Relaxed structures from a DFT study of these cases:
- a regular Si-Si bond with added N near the interface of nitrided SiO2 on Si(001)
- a regular Si-Si bond near the interface of nitrided SiO2 on Si(001)

They can include metastable forms and reference structures, such as a clean host or a free molecule. Learned potentials proposed many of the starting structures, and made any amorphous part.

A periodic cell (H5N10O79Si169, charge +1), relaxed in HSE06:
263
Lattice="12.1738 0 0 0 12.1738 0 0.1774 0.0424 29.7856" pbc="T T T"
O 0.743 5.755 0.162
O 4.877 9.835 0.196
O 7.219 2.589 0.347
Si 10.704 11.733 0.346
Si 1.615 0.294 0.378
Si 8.766 3.048 0.576
Si 4.027 5.378 0.574
Si 10.771 7.883 0.62
Si 6.37 10.365 0.626
Si 5.783 1.912 0.679
O 1.291 3.405 0.672
Si 3.426 9.274 0.732
Si 8.5 6.99 0.752
Si 0.077 6.338 1.577
Si 9.798 1.262 1.754
Si 1.415 2.204 1.771
Si 10.944 9.882 1.824
Si 4.859 3.664 1.919
Si 8.617 4.96 1.91
Si 3.758 7.287 1.893
Si 7.353 8.642 1.917
Si 6.103 0.035 2.018
Si 2.421 10.934 1.971
Si 11.646 1.841 3.118
Si 10.566 5.44 3.105
Si 1.841 6.757 3.138
Si 8.029 0.614 3.225
Si 6.741 4.322 3.21
Si 3.087 2.969 3.265
Si 5.56 7.917 3.252
Si 9.167 9.287 3.254
Si 0.599 10.304 3.253
Si 4.238 11.64 3.307
Si 9.859 7.328 4.449
Si 0.039 0.025 4.54
Si 7.382 2.473 4.54
Si 11.063 3.648 4.535
Si 2.436 4.884 4.495
Si 6.152 6.106 4.609
Si 1.253 8.508 4.595
Si 4.899 9.759 4.574
Si 3.704 1.245 4.698
Si 8.578 11.028 4.668
Si 9.21 3.078 5.891
Si 0.67 4.277 5.919
Si 4.275 5.489 5.886
Si 8.031 6.722 5.87
Si 11.601 7.921 5.92
Si 3.089 9.135 5.931
Si 6.722 10.38 5.941
Si 1.841 0.622 5.958
Si 5.579 1.856 5.952
Si 10.431 11.613 5.963
Si 7.38 8.535 7.25
Si 6.142 0.023 7.309
Si 9.807 1.268 7.286
Si 1.267 2.466 7.297
Si 4.919 3.687 7.274
Si 8.602 4.905 7.258
Si 0.047 6.101 7.271
Si 3.696 7.303 7.277
Si 11.022 9.755 7.285
Si 2.478 10.959 7.286
Si 7.987 0.627 8.634
Si 3.101 3.068 8.647
Si 6.752 4.307 8.612
Si 10.408 5.511 8.636
Si 1.867 6.708 8.635
Si 5.547 7.916 8.608
Si 9.186 9.154 8.629
Si 0.675 10.344 8.648
Si 4.304 11.581 8.642
Si 11.621 1.869 8.653
Si 0.066 0.014 9.97
Si 3.688 1.228 9.994
Si 7.368 2.466 9.954
Si 11.028 3.705 9.994
Si 2.496 4.9 10.008
Si 6.145 6.118 10
Si 9.788 7.333 9.996
Si 1.271 8.519 10.011
Si 4.916 9.738 9.978
Si 8.585 10.973 9.992
Si 5.54 1.852 11.303
Si 9.189 3.098 11.309
Si 6.749 10.353 11.331
Si 10.434 11.571 11.327
Si 1.868 0.606 11.364
Si 0.674 4.281 11.371
Si 4.307 5.552 11.375
Si 7.967 6.717 11.36
Si 11.607 7.936 11.361
Si 3.105 9.117 11.363
Si 9.847 1.268 12.601
Si 4.951 3.683 12.64
Si 1.284 2.439 12.717
Si 8.575 4.884 12.711
Si 12.235 6.115 12.709
Si 7.33 8.537 12.713
Si 11.007 9.763 12.725
Si 2.451 10.928 12.707
Si 6.101 12.184 12.65
Si 3.713 7.356 12.812
Si 8.012 0.682 13.891
Si 3.169 3.044 14.008
Si 9.17 9.136 14.046
Si 4.279 11.549 14.031
Si 11.607 1.819 14.082
Si 6.722 4.303 14.054
Si 10.417 5.473 14.054
Si 1.832 6.726 14.127
Si 0.655 10.299 14.13
Si 5.566 7.984 14.182
Si 8.49 11.049 15.24
Si 7.322 2.418 15.283
Si 2.527 4.837 15.348
Si 3.747 1.216 15.361
Si 11.048 3.674 15.426
Si 9.789 7.285 15.373
Si 12.231 12.151 15.432
Si 6.155 6.066 15.488
Si 4.96 9.876 15.544
Si 1.192 8.501 15.587
Si 5.751 1.279 16.604
Si 1.839 0.884 16.723
N 9.796 1.277 16.744
Si 9.224 2.794 16.681
Si 0.871 3.867 16.692
Si 4.165 5.818 16.726
Si 7.926 6.975 16.728
Si 6.625 11.212 16.688
Si 10.207 11.873 16.7
Si 3.19 8.889 16.806
Si 11.394 8.047 16.88
H 10.834 9.423 16.878
O 3.708 7.355 17.009
O 7.255 8.493 17.013
O 1.331 2.372 17.203
H 5.572 1.845 17.966
O 0.747 4.858 17.964
O 2.28 12.133 17.994
O 8.798 3.463 18.128
O 4.221 5.164 18.217
N 9.955 11.142 18.247
N 7.19 10.814 18.337
N 3.02 9.49 18.441
O 0.417 10.398 18.418
Si 7.049 9.102 18.521
Si 1.947 10.776 18.83
Si 8.399 6.658 19.024
O 5.571 8.751 19.029
Si 8.496 11.677 19.072
O 8.254 1.122 19.226
Si 11.182 7.432 19.256
Si 11.202 10.487 19.253
O 8.12 8.253 19.411
Si 8.335 2.725 19.513
Si 0.842 5.197 19.542
O 7.156 5.782 19.542
Si 4.077 8.742 19.615
Si 3.807 5.592 19.736
N 9.946 6.183 19.661
O 0.426 6.761 19.709
O 3.713 7.196 19.928
O 6.856 3.237 19.978
O 2.344 4.973 20.08
N 10.965 8.957 20.095
O 11.876 4.317 20.27
O 1.979 11.038 20.418
O 11.323 11.663 20.376
Si 6.534 4.715 20.578
O 8.737 11.19 20.601
Si 10.363 4.778 20.695
O 4.939 4.937 20.684
N 9.381 3.296 20.784
O 4.039 9.613 20.981
Si 10.076 11.667 21.415
Si 2.914 10.572 21.654
Si 10.719 8.988 21.829
O 7.327 5.009 21.959
O 9.855 0.9 22.072
O 10.505 5.326 22.23
Si 9.31 2.389 22.301
O 9.414 8.167 22.293
O 3.475 11.929 22.315
O 10.45 10.483 22.418
O 12.024 8.472 22.63
O 2.148 9.703 22.762
O 7.85 2.215 23.019
O 5.838 0.501 23.089
O 10.374 3.006 23.328
Si 7.027 5.65 23.411
Si 10.985 4.48 23.532
O 5.432 5.529 23.48
Si 4.305 0.306 23.574
O 0.416 4.43 23.628
O 7.408 7.214 23.573
Si 0.94 9.116 23.64
Si 8.715 8.162 23.764
Si 6.981 1.223 23.984
O 2.885 5.254 24.026
O 3.844 1.754 24.169
O 8.368 9.65 24.329
O 7.913 0.075 24.581
O 7.772 4.778 24.554
O 1.416 7.929 24.622
O 0.368 10.295 24.571
Si 1.564 4.646 24.732
Si 4.362 5.431 24.653
H 9.625 7.53 24.712
O 4.163 11.383 24.755
O 10.35 5.036 24.903
O 10.277 11.435 25.094
O 6.179 1.96 25.224
Si 8.72 10.996 25.171
Si 4.622 2.454 25.437
O 4.651 4.074 25.487
O 4.528 6.779 25.527
O 1.881 3.304 25.566
Si 8.963 4.642 25.648
Si 11.652 10.917 25.75
O 1.085 5.659 25.872
O 5.353 9.383 25.921
Si 0.883 7.229 25.979
Si 4.353 10.647 26.162
O 9.052 3.152 26.273
O 11.488 7.432 26.255
Si 5.257 7.857 26.49
O 0.33 12.055 26.508
O 2.975 9.999 26.732
O 8.358 10.779 26.729
O 6.73 7.362 26.849
N 3.777 2.051 26.909
O 8.706 5.657 26.856
O 11.255 9.873 26.909
Si 2.292 2.934 27.088
O 1.682 7.783 27.254
O 9.208 8.195 27.283
Si 10.804 8.402 27.342
O 4.837 11.749 27.265
O 10.802 1.514 27.504
Si 8.145 7.005 27.511
Si 9.395 2.281 27.601
O 1.162 2.014 27.74
Si 2.858 8.736 27.747
Si 12.239 0.853 27.774
H 7.273 1.354 27.779
O 4.279 7.945 27.78
N 8.236 1.062 27.871
Si 4.208 0.854 28.059
O 2.336 4.235 28.078
Si 8.445 11.564 28.14
O 11.333 8.104 28.825
O 9.53 3.32 28.857
O 9.865 11.349 28.916
O 2.952 0.432 28.995
O 5.344 1.485 29.025
O 7.956 6.773 29.085
O 7.309 10.867 29.058
H 5.114 5.628 29.205
O 2.567 9.188 29.257
N 0.213 0.12 29.362
Si 2.086 4.69 29.628

A periodic cell (H5N10O79Si169, charge -1), relaxed in HSE06:
263
Lattice="12.1738 0 0 0 12.1738 0 0.1774 0.0424 29.7856" pbc="T T T"
O 0.736 5.747 0.151
O 4.877 9.832 0.188
O 7.217 2.589 0.344
Si 1.624 0.291 0.385
Si 10.709 11.727 0.353
Si 8.765 3.044 0.586
Si 4.022 5.368 0.58
Si 10.77 7.883 0.617
Si 6.371 10.359 0.623
Si 5.783 1.91 0.685
O 1.285 3.398 0.67
Si 3.427 9.271 0.732
Si 8.5 6.987 0.755
Si 0.07 6.33 1.571
Si 9.793 1.252 1.754
Si 1.413 2.197 1.772
Si 10.943 9.876 1.827
Si 4.854 3.653 1.923
Si 8.611 4.956 1.912
Si 3.753 7.282 1.889
Si 7.349 8.635 1.917
Si 6.102 0.026 2.014
Si 2.423 10.925 1.973
Si 11.644 1.827 3.117
Si 10.562 5.431 3.102
Si 1.835 6.744 3.132
Si 8.026 0.6 3.228
Si 6.736 4.31 3.213
Si 3.081 2.954 3.268
Si 5.557 7.904 3.251
Si 9.164 9.277 3.255
Si 0.599 10.291 3.254
Si 4.239 11.626 3.308
Si 9.853 7.316 4.446
Si 0.032 0.009 4.538
Si 7.374 2.456 4.54
Si 11.055 3.634 4.528
Si 2.426 4.869 4.49
Si 6.143 6.091 4.607
Si 1.247 8.492 4.591
Si 4.894 9.743 4.574
Si 3.695 1.223 4.698
Si 8.571 11.013 4.671
Si 9.204 3.059 5.888
Si 0.661 4.256 5.914
Si 4.264 5.468 5.881
Si 8.024 6.704 5.866
Si 11.595 7.903 5.917
Si 3.082 9.114 5.929
Si 6.716 10.36 5.945
Si 1.83 0.597 5.96
Si 5.569 1.834 5.95
Si 10.425 11.594 5.964
Si 9.796 1.248 7.285
Si 1.252 2.445 7.293
Si 4.901 3.661 7.267
Si 8.593 4.885 7.252
Si 12.21 6.08 7.264
Si 3.686 7.279 7.271
Si 7.371 8.511 7.251
Si 11.014 9.733 7.286
Si 2.463 10.931 7.289
Si 6.13 12.174 7.311
Si 7.976 0.601 8.634
Si 3.083 3.042 8.643
Si 6.74 4.276 8.596
Si 10.402 5.488 8.63
Si 1.859 6.678 8.629
Si 5.534 7.889 8.605
Si 9.179 9.125 8.63
Si 4.287 11.557 8.641
Si 11.609 1.845 8.653
Si 0.661 10.307 8.659
Si 7.352 2.441 9.948
Si 3.668 1.207 9.992
Si 11.016 3.683 9.992
Si 2.478 4.874 10.007
Si 6.132 6.077 9.984
Si 9.782 7.302 9.999
Si 1.252 8.471 10.022
Si 4.897 9.709 9.973
Si 8.572 10.941 9.99
Si 12.224 12.16 9.971
Si 5.52 1.827 11.29
Si 9.179 3.066 11.298
Si 7.957 6.662 11.343
Si 6.724 10.32 11.317
Si 10.418 11.533 11.325
Si 1.848 0.584 11.363
Si 0.66 4.258 11.375
Si 4.3 5.517 11.362
Si 11.598 7.873 11.39
Si 3.081 9.089 11.364
Si 9.831 1.236 12.592
Si 4.941 3.663 12.639
Si 6.095 12.164 12.63
Si 1.268 2.42 12.72
Si 8.571 4.84 12.717
Si 7.311 8.478 12.672
Si 11.001 9.721 12.724
Si 2.417 10.899 12.707
Si 12.191 6.042 12.773
Si 3.702 7.32 12.798
Si 7.984 0.642 13.849
Si 3.159 3.033 13.996
Si 6.719 4.268 14.046
Si 9.141 9.062 13.988
Si 4.259 11.524 13.994
Si 11.602 1.781 14.053
Si 10.382 5.332 14.144
Si 1.833 6.692 14.127
Si 5.557 7.951 14.161
Si 0.623 10.294 14.154
Si 8.531 10.986 15.16
Si 3.719 1.187 15.328
Si 7.329 2.393 15.278
Si 2.506 4.807 15.369
Si 9.774 7.231 15.357
Si 6.161 6.047 15.482
Si 4.981 9.866 15.502
Si 12.184 12.157 15.472
Si 10.95 3.478 15.56
Si 1.213 8.479 15.577
Si 5.725 1.248 16.521
Si 6.659 11.23 16.572
Si 10.154 11.766 16.627
Si 1.835 0.871 16.688
Si 0.838 3.818 16.689
Si 4.172 5.8 16.719
Si 7.911 7.007 16.733
Si 9.094 2.519 16.786
Si 11.404 8.01 16.831
Si 3.231 8.885 16.777
H 10.875 9.389 16.757
O 3.733 7.346 16.99
O 7.266 8.533 16.995
O 1.366 2.355 17.226
N 9.261 0.904 17.296
H 5.571 1.783 17.901
O 0.731 4.816 17.968
O 2.287 12.127 17.964
O 8.746 3.438 18.123
N 10.057 10.961 18.134
O 4.247 5.181 18.232
N 7.289 10.942 18.197
N 3.118 9.525 18.406
O 0.504 10.288 18.396
Si 7.156 9.258 18.477
Si 1.999 10.765 18.794
Si 8.646 11.98 18.758
Si 8.405 6.766 19.029
O 5.691 8.888 19.064
Si 11.193 7.456 19.227
Si 11.26 10.453 19.185
O 8.228 8.381 19.353
O 8.065 1.247 19.484
Si 0.843 5.216 19.525
Si 8.251 2.826 19.556
O 7.121 6.004 19.629
Si 4.181 8.816 19.584
Si 3.815 5.667 19.727
N 9.942 6.231 19.663
O 0.44 6.782 19.659
O 3.776 7.273 19.873
O 6.802 3.438 19.977
O 2.351 5.047 20.073
N 11.011 8.955 20.086
O 11.876 4.372 20.303
O 8.858 11.333 20.323
O 11.428 11.664 20.282
O 2.033 11.054 20.383
Si 6.513 4.886 20.611
Si 10.355 4.844 20.701
O 4.918 5.074 20.748
N 9.35 3.399 20.793
O 4.085 9.641 20.985
Si 10.109 11.736 21.237
Si 2.933 10.578 21.628
Si 10.688 9.049 21.78
O 9.948 0.96 21.966
O 7.336 5.105 21.992
Si 9.336 2.41 22.245
O 10.514 5.383 22.249
O 9.386 8.217 22.264
O 10.385 10.557 22.302
O 3.469 11.93 22.331
O 11.961 8.544 22.656
O 2.143 9.701 22.725
O 7.884 2.204 22.992
O 5.848 0.507 23.088
O 10.373 3.031 23.31
Si 10.984 4.5 23.521
O 5.452 5.578 23.529
Si 7.048 5.695 23.455
Si 4.317 0.309 23.569
O 0.419 4.442 23.631
Si 0.926 9.153 23.615
O 7.442 7.248 23.664
Si 8.753 8.204 23.757
Si 7.001 1.241 23.959
O 2.895 5.254 24.021
O 3.85 1.755 24.172
O 8.389 9.682 24.335
O 7.919 0.102 24.598
O 7.778 4.782 24.578
O 1.389 7.959 24.605
O 0.406 10.349 24.562
Si 1.569 4.654 24.727
Si 4.361 5.442 24.67
H 9.711 7.594 24.672
O 4.188 11.389 24.76
O 10.364 5.036 24.914
O 10.297 11.469 25.088
O 6.194 1.989 25.2
Si 8.741 11.028 25.165
Si 4.636 2.46 25.431
O 4.647 4.08 25.497
O 1.88 3.314 25.569
O 4.495 6.783 25.563
Si 8.979 4.643 25.656
Si 11.667 10.937 25.738
O 1.111 5.68 25.864
O 5.363 9.382 25.934
Si 0.885 7.248 25.964
Si 4.37 10.654 26.165
O 9.064 3.154 26.287
O 11.49 7.417 26.268
Si 5.255 7.858 26.506
O 0.341 12.058 26.524
O 2.988 10.015 26.736
O 8.384 10.796 26.726
N 3.785 2.052 26.904
O 8.722 5.659 26.866
O 6.724 7.347 26.857
O 11.26 9.867 26.873
Si 2.3 2.936 27.085
O 1.686 7.807 27.237
O 9.204 8.2 27.273
Si 10.802 8.407 27.332
O 4.853 11.753 27.271
O 10.809 1.518 27.516
Si 8.149 7.005 27.511
Si 9.402 2.283 27.614
O 1.169 2.017 27.742
Si 2.86 8.751 27.748
Si 12.247 0.856 27.787
H 7.28 1.357 27.821
O 4.282 7.962 27.799
N 8.245 1.063 27.891
Si 4.213 0.857 28.059
O 2.342 4.234 28.079
Si 8.457 11.563 28.144
O 11.323 8.126 28.821
O 9.535 3.323 28.867
O 9.879 11.338 28.914
O 2.958 0.432 28.994
O 5.349 1.49 29.023
O 7.959 6.778 29.084
O 7.319 10.858 29.053
H 5.102 5.608 29.202
O 2.56 9.197 29.257
N 0.22 0.119 29.369
Si 2.083 4.684 29.63

A periodic cell (H5N10O79Si169, charge -1), relaxed in HSE06:
263
Lattice="12.1738 0 0 0 12.1738 0 0.1774 0.0424 29.7856" pbc="T T T"
O 0.739 5.752 0.158
O 4.877 9.84 0.188
O 7.217 2.594 0.333
Si 10.704 11.736 0.349
Si 1.616 0.297 0.383
Si 8.764 3.051 0.577
Si 4.025 5.38 0.578
Si 10.773 7.885 0.621
Si 6.369 10.368 0.627
Si 5.783 1.916 0.68
O 1.292 3.399 0.66
Si 3.428 9.276 0.735
Si 8.501 6.992 0.752
Si 0.074 6.337 1.579
Si 9.795 1.264 1.752
Si 1.413 2.206 1.772
Si 10.944 9.886 1.822
Si 4.858 3.664 1.919
Si 8.615 4.963 1.909
Si 3.757 7.291 1.894
Si 7.352 8.644 1.914
Si 6.103 0.039 2.016
Si 2.422 10.935 1.97
Si 11.643 1.845 3.117
Si 10.564 5.442 3.105
Si 1.839 6.759 3.139
Si 8.028 0.618 3.227
Si 6.739 4.325 3.213
Si 3.083 2.971 3.265
Si 5.561 7.92 3.254
Si 9.166 9.29 3.253
Si 0.598 10.306 3.253
Si 4.238 11.644 3.307
Si 9.857 7.332 4.448
Si 0.037 0.028 4.538
Si 7.38 2.475 4.542
Si 11.059 3.651 4.535
Si 2.432 4.886 4.495
Si 6.15 6.108 4.61
Si 1.25 8.511 4.595
Si 4.897 9.763 4.574
Si 3.702 1.246 4.697
Si 8.577 11.031 4.668
Si 9.209 3.081 5.895
Si 0.665 4.278 5.92
Si 4.271 5.49 5.886
Si 8.031 6.725 5.871
Si 11.598 7.924 5.922
Si 3.086 9.138 5.931
Si 6.72 10.384 5.945
Si 1.836 0.625 5.957
Si 5.576 1.859 5.953
Si 10.429 11.616 5.964
Si 6.139 0.027 7.314
Si 9.805 1.27 7.29
Si 1.261 2.469 7.299
Si 4.914 3.687 7.274
Si 8.601 4.908 7.261
Si 12.214 6.103 7.273
Si 3.691 7.305 7.275
Si 7.379 8.538 7.251
Si 11.02 9.759 7.288
Si 2.473 10.964 7.284
Si 7.985 0.63 8.639
Si 3.095 3.068 8.646
Si 6.75 4.306 8.612
Si 10.407 5.512 8.644
Si 1.863 6.709 8.636
Si 5.542 7.919 8.605
Si 9.183 9.159 8.634
Si 4.295 11.586 8.643
Si 11.617 1.872 8.661
Si 0.67 10.352 8.652
Si 0.059 0.019 9.985
Si 3.678 1.234 9.998
Si 7.367 2.469 9.961
Si 11.023 3.705 10.008
Si 2.487 4.901 10.009
Si 6.14 6.117 9.995
Si 9.786 7.336 10.002
Si 1.269 8.525 10.009
Si 4.917 9.741 9.973
Si 8.584 10.976 10.002
Si 5.532 1.849 11.295
Si 9.189 3.09 11.325
Si 6.736 10.36 11.33
Si 10.424 11.582 11.345
Si 1.86 0.617 11.375
Si 0.677 4.278 11.382
Si 4.306 5.55 11.368
Si 7.961 6.711 11.361
Si 11.609 7.948 11.365
Si 3.102 9.125 11.358
Si 9.837 1.269 12.643
Si 4.948 3.687 12.631
Si 6.115 0.025 12.654
Si 8.577 4.883 12.721
Si 12.23 6.122 12.707
Si 7.333 8.535 12.702
Si 11.005 9.77 12.738
Si 2.45 10.929 12.707
Si 1.264 2.438 12.75
Si 3.714 7.361 12.802
Si 7.983 0.681 13.908
Si 3.18 3.045 13.999
Si 6.719 4.276 14.043
Si 9.144 9.159 14.042
Si 4.279 11.559 14.016
Si 11.6 1.821 14.117
Si 10.432 5.462 14.057
Si 1.839 6.727 14.119
Si 0.653 10.327 14.135
Si 5.567 7.988 14.172
Si 7.354 2.442 15.332
Si 2.53 4.837 15.345
Si 9.787 7.295 15.343
Si 8.531 11.063 15.277
Si 3.749 1.216 15.365
Si 11.007 3.68 15.477
Si 6.157 6.059 15.46
Si 4.968 9.89 15.531
Si 12.204 12.138 15.492
Si 1.196 8.508 15.57
Si 5.754 1.278 16.587
Si 1.838 0.891 16.694
Si 9.225 2.764 16.697
Si 0.865 3.866 16.665
Si 4.174 5.825 16.703
Si 7.927 6.971 16.698
Si 6.631 11.224 16.663
Si 10.186 11.913 16.695
Si 3.2 8.895 16.783
Si 11.392 8.049 16.856
H 10.838 9.425 16.874
N 9.812 1.29 17.015
O 3.72 7.363 17.005
O 7.247 8.482 17
O 1.36 2.388 17.198
H 5.559 1.819 17.959
O 0.753 4.86 17.95
O 2.284 12.143 17.983
O 8.753 3.493 18.132
O 4.236 5.175 18.205
N 9.965 11.108 18.246
N 7.197 10.821 18.324
N 3.041 9.502 18.427
O 0.435 10.377 18.426
Si 7.066 9.114 18.5
Si 1.96 10.786 18.808
Si 8.405 6.656 18.991
O 5.596 8.753 19.04
Si 8.517 11.685 19.044
Si 11.188 7.43 19.234
Si 11.207 10.484 19.236
O 8.219 1.115 19.31
O 8.14 8.253 19.384
Si 8.325 2.724 19.497
Si 0.849 5.197 19.519
O 7.158 5.801 19.544
N 9.949 6.179 19.647
Si 4.092 8.749 19.592
Si 3.812 5.603 19.715
O 0.429 6.759 19.702
O 3.716 7.206 19.918
O 6.853 3.245 20
O 2.351 4.982 20.07
N 10.977 8.947 20.093
O 11.887 4.319 20.269
O 2 11.053 20.402
O 11.344 11.644 20.385
Si 6.534 4.728 20.565
O 8.749 11.174 20.585
Si 10.366 4.775 20.669
O 4.94 4.957 20.682
N 9.383 3.297 20.776
O 4.044 9.606 20.977
Si 10.078 11.655 21.395
Si 2.92 10.57 21.632
Si 10.718 8.986 21.81
O 7.324 5.024 21.957
O 9.861 0.886 22.073
O 10.508 5.323 22.215
Si 9.32 2.381 22.274
O 9.415 8.161 22.29
O 3.482 11.92 22.317
O 10.443 10.475 22.416
O 12.013 8.469 22.641
O 2.142 9.711 22.749
O 7.864 2.214 23.019
O 5.845 0.5 23.089
O 10.38 2.997 23.317
Si 7.031 5.658 23.404
Si 10.983 4.474 23.509
O 5.434 5.541 23.485
Si 4.312 0.301 23.567
O 0.417 4.427 23.624
O 7.411 7.22 23.589
Si 0.938 9.123 23.627
Si 8.723 8.165 23.758
Si 6.992 1.228 23.975
O 2.886 5.258 24.024
O 3.846 1.748 24.167
O 8.371 9.651 24.332
O 7.911 0.076 24.589
O 7.767 4.781 24.554
O 1.424 7.941 24.618
O 0.377 10.3 24.572
Si 1.562 4.648 24.725
Si 4.363 5.433 24.651
H 9.633 7.538 24.71
O 4.174 11.384 24.757
O 10.352 5.029 24.887
O 10.28 11.439 25.097
O 6.184 1.966 25.217
Si 8.724 10.998 25.168
Si 4.626 2.453 25.431
O 4.649 4.073 25.482
O 4.525 6.777 25.535
O 1.884 3.31 25.563
Si 8.966 4.642 25.636
Si 11.656 10.92 25.747
O 1.086 5.665 25.863
O 5.359 9.382 25.925
Si 0.89 7.236 25.97
Si 4.36 10.648 26.163
O 9.052 3.155 26.271
O 11.495 7.437 26.253
Si 5.262 7.855 26.491
O 0.332 12.058 26.508
O 2.982 9.999 26.732
O 8.363 10.78 26.728
O 8.718 5.661 26.845
O 6.735 7.358 26.846
N 3.779 2.052 26.904
O 11.261 9.875 26.907
Si 2.295 2.938 27.084
O 1.691 7.782 27.248
O 9.213 8.198 27.277
Si 10.809 8.405 27.34
O 4.839 11.751 27.267
O 10.803 1.519 27.499
Si 8.154 7.004 27.505
Si 9.395 2.284 27.6
O 1.161 2.019 27.731
Si 2.864 8.736 27.748
Si 12.239 0.856 27.775
H 7.274 1.357 27.794
O 4.286 7.947 27.782
N 8.239 1.063 27.868
Si 4.208 0.857 28.059
O 2.338 4.238 28.075
Si 8.448 11.565 28.14
O 11.335 8.103 28.822
O 9.53 3.323 28.854
O 9.869 11.35 28.911
O 2.95 0.438 28.99
O 5.345 1.49 29.021
O 7.965 6.771 29.078
O 7.31 10.87 29.054
H 5.103 5.626 29.2
O 2.569 9.187 29.255
N 0.213 0.125 29.359
Si 2.086 4.691 29.629
